Relaxed structures: P63/mmc Ru2B3(10-12) on Fm-3m CaS(100)

2 cells of Ru2B3(10-12) on 5 of CaS(100), with [1-210] along [001]; the film is strained by +3.6% and −2.2% in the plane and −0.5% along its normal. The learned potential PET-MAD placed the film on the substrate, for up to three pairs of terminations. DFT then relaxed up to 6 Å on each side of the interface, with the rest of the substrate held and the rest of the film rigid, and the same atoms of each slab alone.

The interface (60 B, 35 Ca, 40 Ru and 35 S atoms), relaxed in r2SCAN+rVV10:
170
Lattice="4.0193 4.0193 0 -12.0579 8.0386 0 0 0 43.2" pbc="T T F"
S -2.006 2.008 6.586
S -6.026 6.027 6.586
S -2.006 6.027 6.586
S -10.045 10.046 6.586
S -6.026 10.046 6.586
Ca -4.016 4.017 6.667
Ca 0.003 4.017 6.667
Ca -12.054 8.036 6.667
Ca -8.035 8.036 6.667
Ca -4.016 8.036 6.667
Ca -2.007 2.009 9.426
Ca -6.027 6.028 9.426
Ca -2.007 6.028 9.426
Ca -10.046 10.047 9.426
Ca -6.027 10.048 9.426
S 0 -0.001 9.46
S -4.019 4.019 9.46
S 0 4.019 9.46
S -8.038 8.038 9.46
S -4.019 8.038 9.46
Ca 0 0 12.283
S -2.01 2.01 12.283
S 2.01 2.01 12.283
Ca -4.019 4.019 12.283
Ca 0 4.019 12.283
S -6.029 6.029 12.283
S -2.01 6.029 12.283
Ca -8.039 8.039 12.283
Ca -4.019 8.039 12.283
S -6.029 10.048 12.283
S 0 0 15.125
Ca -2.01 2.01 15.125
Ca 2.01 2.01 15.125
S -4.019 4.019 15.125
S 0 4.019 15.125
Ca -6.029 6.029 15.125
Ca -2.01 6.029 15.125
S -8.039 8.039 15.125
S -4.019 8.039 15.125
Ca -6.029 10.048 15.125
Ca 0 0 17.967
S -2.01 2.01 17.967
S 2.01 2.01 17.967
Ca -4.019 4.019 17.967
Ca 0 4.019 17.967
S -6.029 6.029 17.967
S -2.01 6.029 17.967
Ca -8.039 8.039 17.967
Ca -4.019 8.039 17.967
S -6.029 10.048 17.967
Ca -6.013 6.011 20.723
Ca -2.034 2.034 20.812
Ca 1.942 2.07 20.788
S -4.019 4.019 20.814
S 0.006 4.014 20.841
Ca -2.005 6.025 20.828
S -4.027 8.044 20.79
S -8.089 8.084 20.761
Ca -5.989 10.003 20.794
S -8.022 12.036 20.826
S -6.021 6.016 23.412
Ca -8.145 8.133 23.459
S -2.049 2.044 23.625
S -2.001 6.024 23.571
Ca -8.028 12.022 23.582
Ca -4.037 4.04 23.773
Ca -3.96 7.97 23.808
S -5.955 9.967 23.775
S 1.883 2.122 23.961
Ca -0.108 4.115 24.038
B -6.492 6.482 25.203
B -1.613 1.674 25.503
Ru -8.552 6.546 25.889
Ru -6.567 8.555 25.88
Ru 0.59 1.4 26.079
Ru 2.624 3.444 26.093
B -2.416 6.403 26.416
B -4.379 4.358 26.489
B -7.992 9.953 26.529
B -0.812 2.846 26.586
B -9.913 7.952 26.616
Ru -6.515 4.508 26.711
Ru -4.522 6.477 26.716
B -4.689 8.687 26.694
B -7.643 11.66 27.142
Ru -2.901 2.894 27.19
Ru -0.946 4.897 27.243
B -9.632 9.63 27.177
B -3.051 5.05 27.424
B -1.051 7.041 27.354
B -6.008 7.915 27.739
B -7.935 5.991 27.75
Ru -8.181 8.178 28.035
Ru -6.224 10.23 28.039
Ru -0.98 0.974 28.266
Ru 1.013 2.996 28.28
B -1.192 3.175 28.487
B 0.797 5.198 28.466
B -6.042 4.04 28.713
B -4.055 6.03 28.73
Ru -6.245 6.233 29.04
Ru -4.23 8.236 28.997
B -9.573 9.566 29.015
B -7.573 11.578 29.018
Ru -0.592 6.62 29.545
B 0.73 1.276 29.555
B 2.737 3.278 29.554
Ru -2.606 4.601 29.564
B -4.782 4.766 29.818
B -2.77 6.783 29.812
B -5.662 9.674 30.044
B -7.673 7.66 30.05
Ru -9.866 7.851 30.335
Ru -7.858 9.857 30.335
Ru -0.686 2.685 30.562
Ru 1.329 4.697 30.558
B -2.875 2.87 30.842
B -0.865 4.88 30.842
B -5.76 5.747 31.077
B -3.75 7.756 31.077
Ru -7.943 5.922 31.343
Ru -5.933 7.932 31.343
B 0.791 1.215 31.363
B 2.8 3.225 31.363
B -0.975 0.968 31.873
B 1.035 2.977 31.873
Ru -4.294 4.287 31.874
Ru -2.284 6.297 31.874
B -6.478 4.458 32.146
B -4.468 6.468 32.146
B -9.367 7.356 32.397
B -7.358 9.366 32.397
Ru -9.543 9.539 32.647
Ru -7.534 11.549 32.647
Ru -2.385 2.376 32.88
Ru -0.375 4.386 32.88
B -2.559 4.561 33.186
B -0.549 6.571 33.186
B -7.449 5.434 33.401
B -5.439 7.443 33.401
Ru -7.62 7.615 33.647
Ru -5.611 9.624 33.647
B -0.908 0.902 33.683
B 1.102 2.911 33.683
B -0.664 2.666 34.213
B 1.346 4.675 34.213
Ru -3.968 5.971 34.18
Ru -1.958 7.981 34.18
B -6.16 6.154 34.456
B -4.15 8.164 34.456
Ru 0.775 1.231 34.949
Ru 2.784 3.24 34.949
B -9.121 9.119 34.85
B -7.111 11.129 34.85
Ru -2.104 4.103 35.207
Ru -0.094 6.113 35.207
B -4.264 4.257 35.612
B -2.254 6.266 35.612
B -7.154 7.153 35.844
B -5.144 9.162 35.844
Ru -9.26 7.245 35.854
Ru -7.25 9.254 35.854
B -0.594 2.587 36.045
B 1.416 4.596 36.045
B -2.219 2.205 36.171
B -0.21 4.214 36.171
Ru -5.693 5.691 36.387
Ru -3.683 7.7 36.387
B -7.753 5.743 36.646
B -5.744 7.753 36.646

The strained slab of P63/mmc Ru2B3(10-12) alone (60 B and 40 Ru atoms), relaxed in r2SCAN+rVV10:
100
Lattice="4.0193 4.0193 0 -12.0579 8.0386 0 0 0 24" pbc="T T F"
B -6.54 6.52 6.613
Ru -8.583 6.538 6.678
Ru -6.564 8.563 6.675
Ru 0.602 1.358 6.936
Ru 2.65 3.396 6.907
B -1.575 1.503 6.95
B -4.36 4.353 7.304
B -2.378 6.374 7.309
B -0.713 2.925 7.445
B -7.977 9.938 7.41
Ru -6.511 4.472 7.542
B -9.91 7.939 7.474
B -4.714 8.71 7.516
Ru -4.487 6.476 7.552
B -9.652 9.637 8.022
B -7.637 11.635 7.972
Ru -2.878 2.873 8.082
Ru -0.938 4.9 8.108
B -1.021 7.048 8.187
B -3.046 5.035 8.259
B -7.942 6.003 8.532
B -6.025 7.915 8.524
Ru -8.21 8.2 8.889
Ru -6.225 10.222 8.857
Ru -1.011 0.974 9.131
Ru 1.001 2.992 9.102
B 0.79 5.191 9.348
B -1.193 3.188 9.37
B -6.06 4.057 9.549
B -4.073 6.048 9.565
Ru -4.248 8.251 9.829
Ru -6.261 6.244 9.861
B -9.588 9.576 9.859
B -7.581 11.577 9.863
B 0.721 1.279 10.395
B 2.725 3.278 10.398
Ru -2.617 4.617 10.407
Ru -0.607 6.633 10.396
B -4.798 4.781 10.657
B -2.787 6.801 10.652
B -7.678 7.659 10.895
B -5.669 9.675 10.883
Ru -9.875 7.852 11.171
Ru -7.865 9.859 11.173
Ru -0.694 2.69 11.405
Ru 1.315 4.697 11.401
B -2.886 2.877 11.682
B -0.877 4.887 11.682
B -5.771 5.753 11.917
B -3.762 7.763 11.917
B 0.78 1.222 12.203
B 2.789 3.231 12.203
Ru -7.954 5.929 12.183
Ru -5.944 7.939 12.183
B -0.986 0.974 12.713
B 1.023 2.984 12.713
Ru -4.305 4.294 12.714
Ru -2.296 6.303 12.714
B -6.489 4.465 12.987
B -4.48 6.474 12.987
B -9.379 7.363 13.237
B -7.369 9.373 13.237
Ru -9.555 9.546 13.487
Ru -7.545 11.555 13.487
Ru -2.396 2.383 13.721
Ru -0.386 4.392 13.721
B -2.57 4.568 14.027
B -0.56 6.577 14.027
B -7.46 5.44 14.241
B -5.45 7.45 14.241
B -0.919 0.908 14.523
B 1.091 2.918 14.523
Ru -7.631 7.622 14.488
Ru -5.622 9.631 14.488
Ru -3.979 5.978 15.02
Ru -1.97 7.987 15.02
B -0.675 2.672 15.053
B 1.334 4.682 15.053
B -6.171 6.161 15.296
B -4.162 8.171 15.296
B -9.132 9.126 15.691
B -7.123 11.136 15.691
Ru 0.763 1.238 15.79
Ru 2.773 3.247 15.79
Ru -2.115 4.109 16.047
Ru -0.105 6.119 16.047
B -4.275 4.263 16.453
B -2.266 6.273 16.453
B -7.165 7.159 16.685
Ru -9.271 7.251 16.694
B -5.155 9.169 16.685
Ru -7.261 9.261 16.694
B -0.605 2.593 16.885
B 1.404 4.603 16.885
B -2.231 2.212 17.012
B -0.221 4.221 17.012
Ru -5.704 5.697 17.228
Ru -3.695 7.707 17.228
B -7.765 5.75 17.486
B -5.755 7.76 17.486

The interface (60 B, 35 Ca, 40 Ru and 35 S atoms), relaxed in r2SCAN+rVV10:
170
Lattice="4.0193 4.0193 0 -12.0579 8.0386 0 0 0 43.2" pbc="T T F"
S -2.006 2.008 6.577
S -6.026 6.027 6.577
S -2.006 6.027 6.577
S -10.045 10.046 6.577
S -6.026 10.046 6.577
Ca -4.016 4.017 6.658
Ca 0.003 4.017 6.658
Ca -12.054 8.036 6.658
Ca -8.035 8.036 6.658
Ca -4.016 8.036 6.658
Ca -2.007 2.009 9.417
Ca -6.027 6.028 9.417
Ca -2.007 6.028 9.417
Ca -10.046 10.047 9.417
Ca -6.027 10.048 9.417
S 0 -0.001 9.451
S -4.019 4.019 9.451
S 0 4.019 9.451
S -8.038 8.038 9.451
S -4.019 8.038 9.451
Ca 0 0 12.274
S -2.01 2.01 12.274
S 2.01 2.01 12.274
Ca -4.019 4.019 12.274
Ca 0 4.019 12.274
S -6.029 6.029 12.274
S -2.01 6.029 12.274
Ca -8.039 8.039 12.274
Ca -4.019 8.039 12.274
S -6.029 10.048 12.274
S 0 0 15.116
Ca -2.01 2.01 15.116
Ca 2.01 2.01 15.116
S -4.019 4.019 15.116
S 0 4.019 15.116
Ca -6.029 6.029 15.116
Ca -2.01 6.029 15.116
S -8.039 8.039 15.116
S -4.019 8.039 15.116
Ca -6.029 10.048 15.116
Ca 0 0 17.958
S -2.01 2.01 17.958
S 2.01 2.01 17.958
Ca -4.019 4.019 17.958
Ca 0 4.019 17.958
S -6.029 6.029 17.958
S -2.01 6.029 17.958
Ca -8.039 8.039 17.958
Ca -4.019 8.039 17.958
S -6.029 10.048 17.958
Ca -2.006 1.973 20.748
S -0.019 4.015 20.676
S 4.006 4.013 20.809
S -4.003 4.06 20.828
Ca -6.035 6.04 20.815
Ca -1.987 6.053 20.753
S -8.012 8.002 20.795
Ca -10.012 9.998 20.767
S -4.01 8.034 20.872
Ca -6.06 10.068 20.859
Ca 0.135 3.721 23.323
S -10.014 9.951 23.504
S -2.121 2.007 23.629
S -1.737 6.118 23.593
Ca -8.107 8.037 23.635
Ca -3.941 4.219 23.687
S -6.04 6.078 23.751
Ca -3.985 8.109 23.76
S -6.06 10.037 23.838
Ca -8.02 11.962 24.108
B -1.946 5.593 25.427
Ru 0.432 5.338 25.574
Ru -1.618 3.325 25.672
B -6.689 6.426 25.726
B -3.167 4.716 26.247
Ru -8.842 6.488 26.242
B 1.817 3.898 26.319
B -4.701 8.394 26.257
Ru -6.771 8.536 26.302
B -0.165 1.86 26.391
B 0.156 3.564 26.704
B -1.878 1.567 26.775
Ru -5.187 4.896 26.802
B -7.304 5.104 26.82
Ru -3.186 6.884 26.798
B -5.423 6.993 26.943
B -10.262 7.935 27.064
B -8.248 9.949 27.068
Ru 1.597 2.112 27.512
Ru 3.614 4.094 27.456
Ru -3.283 2.992 27.832
Ru -1.244 4.987 27.783
B -1.464 7.222 28.046
B -3.482 5.173 28.067
B -8.365 6.055 28.223
B -6.379 8.051 28.263
Ru -8.569 8.245 28.5
Ru -6.561 10.267 28.538
B -1.816 1.499 28.576
B 0.211 3.511 28.561
B -1.554 3.267 29.084
B 0.458 5.264 29.087
Ru -4.926 6.606 29.097
Ru -2.915 8.626 29.076
B -7.109 6.777 29.337
B -5.091 8.8 29.329
B -7.957 11.661 29.549
B -9.962 9.642 29.563
Ru -0.094 1.791 29.853
Ru 1.92 3.799 29.857
Ru -2.987 4.688 30.096
Ru -0.985 6.688 30.092
B -5.197 4.862 30.362
B -3.176 6.881 30.365
B -8.066 7.749 30.579
B -6.053 9.757 30.586
B -1.518 3.213 30.883
B 0.491 5.223 30.883
Ru -10.252 7.92 30.863
Ru -8.242 9.93 30.863
B -3.274 2.949 31.387
B -1.264 4.959 31.387
Ru -6.596 6.287 31.408
Ru -4.587 8.297 31.408
B -8.779 6.456 31.672
B -6.769 8.466 31.672
B 0.403 1.295 31.902
B 2.413 3.305 31.902
Ru -1.802 1.487 32.157
Ru 0.207 3.497 32.157
Ru -4.695 4.378 32.41
Ru -2.685 6.387 32.41
B -4.865 6.563 32.728
B -2.856 8.573 32.728
B -9.756 7.433 32.935
B -7.747 9.443 32.935
B -3.227 2.911 33.192
B -1.217 4.921 33.192
Ru -9.924 9.61 33.166
Ru -7.914 11.62 33.166
B -2.974 4.667 33.71
Ru -8.275 5.953 33.725
B -0.964 6.676 33.71
Ru -6.265 7.963 33.725
B -8.476 8.162 33.998
B -6.466 10.172 33.998
B -1.282 0.972 34.204
B 0.728 2.982 34.204
Ru -1.49 3.184 34.427
Ru 0.52 5.193 34.427
Ru -4.37 6.063 34.79
Ru -2.36 8.072 34.79
B -6.572 6.26 35.157
B -4.562 8.27 35.157
B -9.537 9.229 35.442
B -7.527 11.238 35.442
Ru 0.38 1.319 35.497
Ru 2.39 3.328 35.497
B -2.895 4.587 35.574
B -0.885 6.597 35.574
B -4.572 4.255 35.886
B -2.562 6.265 35.886
Ru -8.04 7.731 35.922
Ru -6.031 9.741 35.922
B -10.092 7.775 36.201
B -8.082 9.785 36.201
B -0.906 2.598 36.513
B 1.104 4.607 36.513
Ru -3.094 2.775 36.648
Ru -1.084 4.784 36.648

The strained slab of P63/mmc Ru2B3(10-12) alone (60 B and 40 Ru atoms), relaxed in r2SCAN+rVV10:
100
Lattice="4.0193 4.0193 0 -12.0579 8.0386 0 0 0 25.6" pbc="T T F"
Ru -1.635 3.358 7.323
Ru 0.341 5.343 7.297
B -1.789 5.534 7.296
B -6.755 6.445 7.726
B -4.751 8.451 7.695
B -3.224 4.705 7.79
B -0.169 1.849 7.985
B 1.81 3.926 7.961
Ru -8.83 6.505 8.004
Ru -6.803 8.504 8.013
B -1.839 1.54 8.332
B 0.17 3.53 8.267
Ru -3.156 6.857 8.409
Ru -5.198 4.923 8.46
B -7.349 5.006 8.459
B -5.332 7.04 8.555
B -10.275 7.961 8.753
B -8.251 9.958 8.772
Ru 1.612 2.11 9.125
Ru 3.635 4.084 9.14
Ru -3.275 2.978 9.456
Ru -1.266 4.987 9.482
B -3.478 5.175 9.711
B -1.461 7.203 9.69
B -8.368 6.041 9.92
B -6.359 8.058 9.941
B -1.802 1.488 10.185
B 0.213 3.505 10.195
Ru -8.572 8.254 10.202
Ru -6.551 10.259 10.209
B -1.552 3.245 10.731
B 0.47 5.258 10.73
Ru -4.911 6.601 10.742
Ru -2.904 8.612 10.735
B -7.095 6.771 10.993
B -5.074 8.784 10.997
B -9.971 9.657 11.203
B -7.952 11.662 11.202
Ru -0.089 1.788 11.5
Ru 1.924 3.798 11.503
Ru -2.983 4.677 11.748
Ru -0.97 6.683 11.743
B -5.181 4.852 12.016
B -3.171 6.878 12.013
B -8.055 7.741 12.247
B -6.044 9.75 12.249
B -1.51 3.207 12.537
B 0.5 5.217 12.537
Ru -10.243 7.915 12.517
Ru -8.233 9.924 12.517
B -3.265 2.943 13.041
B -1.255 4.953 13.041
Ru -6.588 6.281 13.062
Ru -4.578 8.291 13.062
B -8.77 6.45 13.327
B -6.761 8.46 13.327
B 0.412 1.289 13.556
B 2.421 3.299 13.556
Ru -1.794 1.481 13.812
Ru 0.216 3.491 13.812
Ru -4.686 4.372 14.065
Ru -2.676 6.381 14.065
B -4.857 6.558 14.382
B -2.847 8.567 14.382
B -9.748 7.427 14.589
B -7.738 9.437 14.589
B -3.218 2.905 14.846
B -1.209 4.915 14.846
Ru -9.915 9.604 14.82
Ru -7.905 11.614 14.82
B -2.965 4.661 15.364
Ru -8.266 5.947 15.379
B -0.956 6.671 15.364
Ru -6.256 7.957 15.379
B -8.467 8.157 15.652
B -6.457 10.166 15.652
B -1.273 0.966 15.858
B 0.736 2.976 15.858
Ru -1.481 3.178 16.082
Ru 0.528 5.188 16.082
Ru -4.361 6.057 16.445
Ru -2.352 8.067 16.445
B -6.563 6.255 16.811
B -4.553 8.264 16.811
B -9.528 9.223 17.096
B -7.519 11.232 17.096
Ru 0.389 1.313 17.151
Ru 2.398 3.322 17.151
B -2.886 4.581 17.228
B -0.877 6.591 17.228
B -4.563 4.249 17.541
B -2.553 6.259 17.541
Ru -8.032 7.726 17.576
Ru -6.022 9.735 17.576
B -10.083 7.769 17.855
B -8.074 9.779 17.855
B -0.897 2.592 18.167
B 1.112 4.601 18.167
Ru -3.085 2.769 18.302
Ru -1.075 4.778 18.302

The interface (60 B, 35 Ca, 40 Ru and 35 S atoms), relaxed in r2SCAN+rVV10:
170
Lattice="4.0193 4.0193 0 -12.0579 8.0386 0 0 0 43.2" pbc="T T F"
S -2.006 2.008 6.656
Ca -4.016 4.017 6.737
Ca 0.003 4.017 6.737
S -6.026 6.027 6.656
S -2.006 6.027 6.656
Ca -12.054 8.036 6.737
Ca -8.035 8.036 6.737
Ca -4.016 8.036 6.737
S -10.045 10.046 6.656
S -6.026 10.046 6.656
S 0 -0.001 9.53
Ca -2.007 2.009 9.496
S -4.019 4.019 9.53
S 0 4.019 9.53
Ca -6.027 6.028 9.496
Ca -2.007 6.028 9.496
S -8.038 8.038 9.53
S -4.019 8.038 9.53
Ca -10.046 10.047 9.496
Ca -6.027 10.048 9.496
Ca 0 0 12.353
S -2.01 2.01 12.353
S 2.01 2.01 12.353
Ca -4.019 4.019 12.353
Ca 0 4.019 12.353
S -6.029 6.029 12.353
S -2.01 6.029 12.353
Ca -8.039 8.039 12.353
Ca -4.019 8.039 12.353
S -6.029 10.048 12.353
S 0 0 15.195
Ca -2.01 2.01 15.195
Ca 2.01 2.01 15.195
S -4.019 4.019 15.195
S 0 4.019 15.195
Ca -6.029 6.029 15.195
Ca -2.01 6.029 15.195
S -8.039 8.039 15.195
S -4.019 8.039 15.195
Ca -6.029 10.048 15.195
Ca 0 0 18.037
S -2.01 2.01 18.037
S 2.01 2.01 18.037
Ca -4.019 4.019 18.037
Ca 0 4.019 18.037
S -6.029 6.029 18.037
S -2.01 6.029 18.037
Ca -8.039 8.039 18.037
Ca -4.019 8.039 18.037
S -6.029 10.048 18.037
Ca -1.95 5.954 20.836
Ca -5.997 6.085 20.808
S -3.94 8.035 20.776
Ca -2 1.979 20.908
Ca 1.951 2.044 20.873
S -4.054 4.042 20.933
S -0.021 4.016 20.857
S -8.043 8.049 20.88
Ca -6.027 10.056 20.907
S -8.024 12.018 20.918
Ca -3.815 8.077 23.441
S -2.039 1.949 23.601
S 1.966 1.972 23.746
S -5.893 6.185 23.683
Ca -8.089 8.146 23.707
S -5.916 9.946 23.742
Ca -3.935 3.835 23.759
Ca 3.945 4.043 23.838
S -2.034 5.937 24.243
Ca -0.059 3.966 24.405
B -4.96 6.617 25.574
B 1.602 2.205 25.651
B -6.964 4.663 25.922
Ru -7.015 6.718 25.994
Ru -5.026 8.773 25.97
B 0.074 1.807 26.31
B 1.972 3.724 26.332
Ru -3.395 5.181 26.367
Ru -1.46 7.168 26.392
B 3.572 4.234 26.469
B -5.479 5.257 26.604
B -3.631 7.266 26.606
B -8.423 8.178 26.627
B -6.439 10.208 26.859
Ru -10.529 8.321 27.172
Ru -8.567 10.293 27.176
Ru -1.405 3.169 27.412
Ru 0.596 5.172 27.422
B -3.599 3.334 27.473
B -1.544 5.307 27.536
B -6.481 6.234 27.936
B -4.516 8.256 27.934
B 0.041 1.71 28.121
B 2.054 3.73 28.135
Ru -8.677 6.439 28.186
Ru -6.697 8.426 28.196
B -1.706 1.458 28.673
B 0.306 3.455 28.654
Ru -5.026 4.773 28.684
Ru -3.045 6.794 28.716
B -7.22 4.946 28.976
B -5.21 6.957 28.983
B -10.111 7.854 29.176
B -8.112 9.858 29.179
Ru 1.767 1.998 29.479
Ru 3.787 3.999 29.466
Ru -3.122 2.861 29.697
Ru -1.113 4.869 29.696
B -3.29 5.045 29.964
B -1.283 7.047 29.96
B -8.191 5.929 30.217
B -6.185 7.937 30.222
B -1.654 1.394 30.476
B 0.356 3.403 30.475
Ru -8.367 8.111 30.487
Ru -6.354 10.121 30.478
B -1.395 3.139 31
B 0.614 5.149 31
Ru -4.718 6.477 31.021
Ru -2.709 8.486 31.021
B -6.901 6.646 31.286
B -4.891 8.655 31.286
B -9.784 9.528 31.525
B -7.774 11.538 31.525
Ru 0.077 1.675 31.779
Ru 2.087 3.684 31.779
Ru -2.805 4.556 32.022
Ru -0.795 6.565 32.022
B -5 4.748 32.313
B -2.99 6.758 32.313
B -7.885 7.628 32.547
B -5.875 9.638 32.547
B -1.337 3.088 32.815
B 0.673 5.098 32.815
Ru -10.055 7.788 32.785
Ru -8.045 9.798 32.785
B -3.086 2.827 33.344
B -1.076 4.837 33.344
Ru -6.416 6.161 33.338
Ru -4.407 8.171 33.338
B -8.607 6.342 33.634
B -6.598 8.352 33.634
B 0.601 1.156 33.833
B 2.61 3.166 33.833
Ru -1.61 1.352 34.067
Ru 0.4 3.361 34.067
Ru -4.453 4.194 34.324
Ru -2.443 6.204 34.324
B -4.67 6.426 34.647
B -2.661 8.436 34.647
B -9.659 7.396 35.007
B -7.65 9.406 35.007
Ru -9.789 9.534 35.125
Ru -7.779 11.544 35.125
B -3.011 2.751 35.198
B -1.002 4.76 35.198
B -2.725 4.473 35.729
Ru -8.18 5.916 35.651
B -0.716 6.483 35.729
Ru -6.17 7.926 35.651
B -8.286 8.032 35.866
B -6.276 10.042 35.866
B -1.031 0.773 36.152
B 0.979 2.782 36.152
Ru -1.195 2.942 36.305
Ru 0.815 4.952 36.305
Ru -4.14 5.893 36.489
Ru -2.131 7.902 36.489
B -6.173 5.916 36.56
B -4.164 7.926 36.56

The strained slab of P63/mmc Ru2B3(10-12) alone (60 B and 40 Ru atoms), relaxed in r2SCAN+rVV10:
100
Lattice="4.0193 4.0193 0 -12.0579 8.0386 0 0 0 24" pbc="T T F"
B -6.916 4.653 6.57
B -4.906 6.662 6.57
Ru -6.983 6.73 6.847
Ru -4.973 8.739 6.847
B 1.609 2.157 7.03
B 3.619 4.166 7.03
B 0.01 1.746 7.178
B 2.02 3.756 7.178
Ru -3.41 5.166 7.342
Ru -1.401 7.176 7.342
B -5.509 5.255 7.367
B -3.499 7.265 7.367
B -8.418 8.166 7.589
B -6.408 10.175 7.589
Ru -10.553 8.29 8.022
Ru -8.544 10.3 8.022
Ru -1.39 3.144 8.28
Ru 0.62 5.154 8.28
B -3.537 3.283 8.37
B -1.528 5.293 8.37
B -6.502 6.249 8.767
B -4.493 8.259 8.767
B 0.057 1.697 9.004
B 2.067 3.707 9.004
Ru -8.692 6.429 9.048
Ru -6.682 8.438 9.048
B -1.691 1.436 9.534
B 0.318 3.445 9.534
Ru -5.048 4.795 9.563
Ru -3.039 6.804 9.563
B -7.218 4.956 9.827
B -5.209 6.965 9.827
B -10.108 7.845 10.046
B -8.098 9.854 10.046
Ru 1.782 1.982 10.339
Ru 3.792 3.992 10.339
Ru -3.114 2.856 10.559
Ru -1.104 4.865 10.559
B -3.283 5.038 10.821
B -1.273 7.048 10.821
B -8.184 5.923 11.075
B -6.175 7.932 11.075
B -1.65 1.392 11.341
B 0.36 3.401 11.341
Ru -8.358 8.105 11.345
Ru -6.349 10.115 11.345
B -1.388 3.135 11.86
B 0.622 5.144 11.86
Ru -4.711 6.472 11.882
Ru -2.701 8.482 11.882
B -6.893 6.641 12.146
B -4.884 8.651 12.146
B -9.777 9.523 12.386
B -7.767 11.533 12.386
Ru 0.085 1.67 12.64
Ru 2.095 3.68 12.64
Ru -2.797 4.551 12.883
Ru -0.788 6.561 12.883
B -4.992 4.743 13.173
B -2.983 6.753 13.173
B -7.878 7.624 13.407
B -5.868 9.633 13.407
Ru -10.047 7.784 13.645
Ru -8.038 9.793 13.645
B -1.329 3.084 13.675
B 0.68 5.093 13.675
B -3.078 2.822 14.204
B -1.069 4.832 14.204
Ru -6.409 6.157 14.199
Ru -4.399 8.166 14.199
B -8.6 6.338 14.494
B -6.59 8.347 14.494
B 0.608 1.152 14.693
B 2.618 3.162 14.693
Ru -1.603 1.347 14.927
Ru 0.407 3.357 14.927
Ru -4.445 4.19 15.185
Ru -2.436 6.2 15.185
B -4.663 6.421 15.508
B -2.653 8.431 15.508
B -9.652 7.392 15.867
B -7.642 9.402 15.867
Ru -9.781 9.53 15.985
Ru -7.771 11.54 15.985
B -3.004 2.746 16.059
B -0.994 4.756 16.059
Ru -8.173 5.912 16.511
Ru -6.163 7.921 16.511
B -2.718 4.469 16.589
B -0.708 6.479 16.589
B -8.279 8.027 16.726
B -6.269 10.037 16.726
B -1.023 0.768 17.012
B 0.986 2.778 17.012
Ru -1.188 2.938 17.165
Ru 0.822 4.947 17.165
Ru -4.133 5.888 17.35
Ru -2.123 7.898 17.35
B -6.166 5.911 17.42
B -4.156 7.921 17.42
